Relaxed structures: Fm-3m ZrO2(110) on P21/c Mg3P2O8(011)

3 cells of ZrO2(110) on 1 of Mg3P2O8(011), with [001] along [100]; the film is strained by +4.2% and −1.5% in the plane and −1.3% along its normal. The learned potential PET-MAD placed the film on the substrate, for up to three pairs of terminations. DFT then relaxed up to 6 Å on each side of the interface, with the rest of the substrate held and the rest of the film rigid, and the same atoms of each slab alone.

The interface (24 Mg, 130 O, 16 P and 33 Zr atoms), relaxed in r2SCAN+rVV10:
203
Lattice="5.07 0 0 -0.5206 11.0777 0 0 0 56" pbc="T T F"
O 1.07 3.239 6.807
Mg 4.545 2.599 7.736
O 1.568 5.566 7.762
P 1.59 4.057 7.992
O 3.035 3.645 8.383
O 4.354 0.876 8.544
Mg 0.912 6.877 8.913
O 0.615 3.669 9.155
O 4.203 6.221 9.598
O 2.358 8.016 9.632
O -0.215 8.538 9.601
P 4.372 0.793 10.057
P 3.751 7.594 10.124
Mg 4.024 4.168 10.159
Mg 1.254 9.693 10.326
O 0.721 0.405 10.547
O 2.827 10.844 10.607
O 3.885 2.12 10.73
O 2.429 4.826 11.283
Mg 2.187 1.356 11.495
O 3.72 7.566 11.666
O -0.015 4.789 11.959
P 1.406 4.385 12.344
O 1.087 9.29 12.268
O 1.443 2.858 12.532
Mg 3.578 5.827 12.713
Mg 4.47 8.615 13.135
O 2.077 0.481 13.331
P 1.579 10.037 13.53
O 1.911 5.089 13.632
O 2.994 9.629 13.928
O 4.352 6.915 14.158
Mg 1.313 1.979 14.322
O 0.553 9.618 14.592
O 4.706 1.15 15.11
O 0.159 3.511 15.206
O 2.789 2.85 15.27
P 4.203 2.486 15.708
Mg 1.754 4.662 15.699
P 4.375 6.837 15.691
Mg 4.029 10.2 15.699
O 0.719 6.473 16.129
O 3.349 5.812 16.193
O 3.872 8.174 16.289
O 2.434 10.783 16.807
Mg 2.195 7.344 17.077
O 4.227 2.408 17.241
O -0.007 10.772 17.471
O 1.598 4.234 17.767
P 1.408 10.364 17.869
O 1.431 8.842 18.068
Mg 4.109 0.708 18.264
Mg -0.08 3.515 18.656
O 2.077 6.459 18.853
P 2.1 4.937 19.052
O 1.911 11.067 19.154
O 3.515 4.529 19.449
O 4.872 1.815 19.679
Mg 1.313 7.957 19.844
O 1.074 4.517 20.113
O 4.706 7.127 20.631
O 0.16 9.489 20.728
O 2.789 8.828 20.791
P 4.895 1.736 21.212
Mg 4.549 5.1 21.221
P 4.203 8.464 21.23
Mg 1.754 10.639 21.221
O 3.869 0.712 21.714
O 1.24 1.373 21.651
O 4.393 3.073 21.811
O 2.955 5.683 22.329
Mg 2.716 2.244 22.598
O 4.227 8.386 22.763
O 0.514 5.672 22.993
O 1.598 10.211 23.288
P 1.929 5.264 23.39
O 1.952 3.742 23.589
Mg 4.109 6.686 23.786
Mg -0.066 9.438 24.22
O 2.587 1.363 24.396
O 2.421 6.021 24.649
P 2.086 10.914 24.573
O 3.507 10.487 24.944
O -0.249 7.743 25.337
Mg 1.855 2.893 25.411
O 1.054 10.472 25.626
O 0.125 2.143 26.112
O 0.671 4.504 26.226
O 3.292 3.842 26.394
Mg 5 0.035 26.631
Mg 2.234 5.672 26.597
P 4.74 3.471 26.804
P -0.268 7.708 26.891
O 3.756 6.692 27.403
O 1.156 7.354 27.391
O 4.296 9.053 27.458
O 3.375 0.577 27.619
O 0.899 0.551 28.291
O 4.856 3.389 28.311
Mg 2.676 8.206 28.507
P 2.345 0.406 28.706
Mg 4.668 1.739 29.243
O 2.002 10.07 29.366
O 2.683 1.591 29.67
O 2.596 7.594 30.409
O 0.275 1.281 31.011
O 0.728 4.18 31.323
O 3.158 4.177 31.38
Zr 1.664 9.321 31.392
Zr 1.982 2.392 31.54
Zr 1.831 5.95 31.507
O 0.395 7.627 31.488
O 2.845 0.238 31.883
Zr 4.603 0.541 32.82
O 0.168 9.83 32.812
Zr 4.485 4.151 32.932
O 3.182 6.129 33.022
O 2.745 8.996 33.01
O 3.319 2.346 33.161
O 0.751 2.313 33.268
O 0.652 5.886 33.29
Zr 4.49 7.815 33.267
O 3.923 0.184 34.783
O 3.459 4.25 34.876
O 0.731 7.917 34.866
Zr 2.123 2.39 34.966
Zr 2.058 5.94 34.978
Zr 1.914 9.738 34.998
O 1.402 0.435 35.067
O 0.97 4.095 35.062
O 3.262 7.754 35.061
Zr 4.833 0.423 36.713
O 0.934 2.278 36.713
O 3.489 2.258 36.713
Zr 4.659 4.115 36.713
O 0.761 5.971 36.713
O 3.315 5.951 36.713
Zr 4.486 7.808 36.713
O 3.142 9.643 36.713
O 0.587 9.663 36.713
O 1.041 0.412 38.486
O 3.556 0.432 38.486
Zr 2.211 2.269 38.486
O 0.867 4.104 38.486
O 3.382 4.124 38.486
Zr 2.038 5.962 38.486
O 0.694 7.797 38.486
O 3.209 7.817 38.486
Zr 1.864 9.654 38.486
Zr 4.833 0.423 40.259
O 0.934 2.278 40.259
O 3.489 2.258 40.258
Zr 4.659 4.115 40.259
O 0.761 5.971 40.259
O 3.315 5.951 40.258
Zr 4.486 7.808 40.259
O 3.142 9.643 40.258
O 0.587 9.663 40.259
O 1.041 0.412 42.031
O 3.556 0.432 42.032
Zr 2.211 2.269 42.032
O 0.867 4.104 42.031
O 3.382 4.124 42.032
Zr 2.038 5.962 42.032
O 0.694 7.797 42.031
O 3.209 7.817 42.032
Zr 1.864 9.654 42.032
Zr 4.833 0.423 43.804
O 0.934 2.278 43.804
O 3.489 2.258 43.804
Zr 4.659 4.115 43.804
O 0.761 5.971 43.804
O 3.315 5.951 43.804
Zr 4.486 7.808 43.804
O 3.142 9.643 43.804
O 0.587 9.663 43.804
O 1.333 0.457 45.531
Zr 2.22 2.392 45.495
O 1.16 4.149 45.531
Zr 2.046 6.085 45.495
O 0.986 7.842 45.531
Zr 1.873 9.777 45.495
O 3.86 0.345 45.632
O 3.686 4.038 45.632
O 3.513 7.731 45.632
O 3.264 2.199 47.366
O 0.699 2.3 47.391
O 3.091 5.892 47.366
O 0.525 5.993 47.391
O 2.917 9.585 47.366
O 0.352 9.685 47.391
Zr 4.726 0.404 47.588
Zr 4.552 4.096 47.588
Zr 4.378 7.789 47.588
Zr 2.063 2.332 48.928
Zr 1.89 6.024 48.928
Zr 1.716 9.717 48.928
O 3.531 0.337 49.204
O 1.102 0.44 49.188
O 3.357 4.029 49.204
O 0.928 4.133 49.188
O 3.184 7.722 49.204
O 0.755 7.825 49.188

The strained slab of Fm-3m ZrO2(110) alone (66 O and 33 Zr atoms), relaxed in r2SCAN+rVV10:
99
Lattice="5.07 0 0 -0.5206 11.0777 0 0 0 32" pbc="T T F"
O 0.443 8.296 7.032
O 3.558 0.486 7.12
O 1.078 4.046 7.076
O 3.524 4.037 7.058
O 1.124 0.436 7.164
O 2.944 7.703 7.193
Zr 2.403 2.211 7.384
Zr 2.361 5.752 7.35
Zr 1.856 9.704 7.379
Zr -0.181 4.097 8.682
Zr 4.521 7.885 8.713
Zr 4.918 0.439 8.767
O 1.024 6.02 8.79
O 1.148 2.305 8.935
O 3.613 5.855 8.935
O 3.298 9.648 8.891
O 3.711 2.276 8.973
O 0.737 9.75 9.04
O 0.562 4.225 10.639
O 3.312 0.381 10.738
O 0.774 0.522 10.695
O 0.487 7.79 10.658
O 3.018 7.788 10.708
Zr 2.242 2.161 10.795
O 3.06 4.093 10.836
Zr 2.033 5.883 10.769
Zr 1.898 9.527 10.787
Zr 4.864 0.425 12.488
O 0.965 2.28 12.488
O 3.52 2.26 12.487
Zr 4.69 4.117 12.488
O 0.791 5.973 12.488
O 3.346 5.953 12.487
Zr 4.517 7.81 12.488
O 3.173 9.645 12.487
O 0.618 9.665 12.488
O 1.071 0.414 14.26
O 3.587 0.434 14.261
Zr 2.242 2.271 14.26
O 0.898 4.106 14.26
O 3.413 4.126 14.261
Zr 2.068 5.964 14.26
O 0.724 7.799 14.26
O 3.24 7.819 14.261
Zr 1.895 9.656 14.26
Zr 4.864 0.425 16.033
O 0.965 2.28 16.033
O 3.52 2.26 16.033
Zr 4.69 4.117 16.033
O 0.791 5.973 16.033
O 3.346 5.953 16.033
Zr 4.517 7.81 16.033
O 3.173 9.645 16.033
O 0.618 9.665 16.033
O 1.071 0.414 17.805
O 3.587 0.434 17.806
Zr 2.242 2.271 17.806
O 0.898 4.106 17.805
O 3.413 4.126 17.806
Zr 2.068 5.964 17.806
O 0.724 7.799 17.805
O 3.24 7.819 17.806
Zr 1.895 9.656 17.806
Zr 4.864 0.425 19.579
O 0.965 2.28 19.579
O 3.52 2.26 19.578
Zr 4.69 4.117 19.579
O 0.791 5.973 19.579
O 3.346 5.953 19.578
Zr 4.517 7.81 19.579
O 3.173 9.645 19.578
O 0.618 9.665 19.579
O 1.364 0.459 21.305
Zr 2.251 2.394 21.269
O 1.191 4.152 21.305
Zr 2.077 6.087 21.269
O 1.017 7.844 21.305
Zr 1.904 9.78 21.269
O 3.891 0.347 21.406
O 3.717 4.04 21.406
O 3.544 7.733 21.406
O 3.295 2.201 23.141
O 3.122 5.894 23.141
O 2.948 9.587 23.141
O 0.729 2.302 23.165
O 0.556 5.995 23.165
O 0.382 9.688 23.165
Zr 4.756 0.406 23.363
Zr 4.583 4.098 23.363
Zr 4.409 7.791 23.363
Zr 2.094 2.334 24.702
Zr 1.92 6.026 24.702
Zr 1.747 9.719 24.702
O 3.561 0.339 24.979
O 1.133 0.442 24.962
O 3.388 4.031 24.979
O 0.959 4.135 24.962
O 3.214 7.724 24.979
O 0.785 7.827 24.962
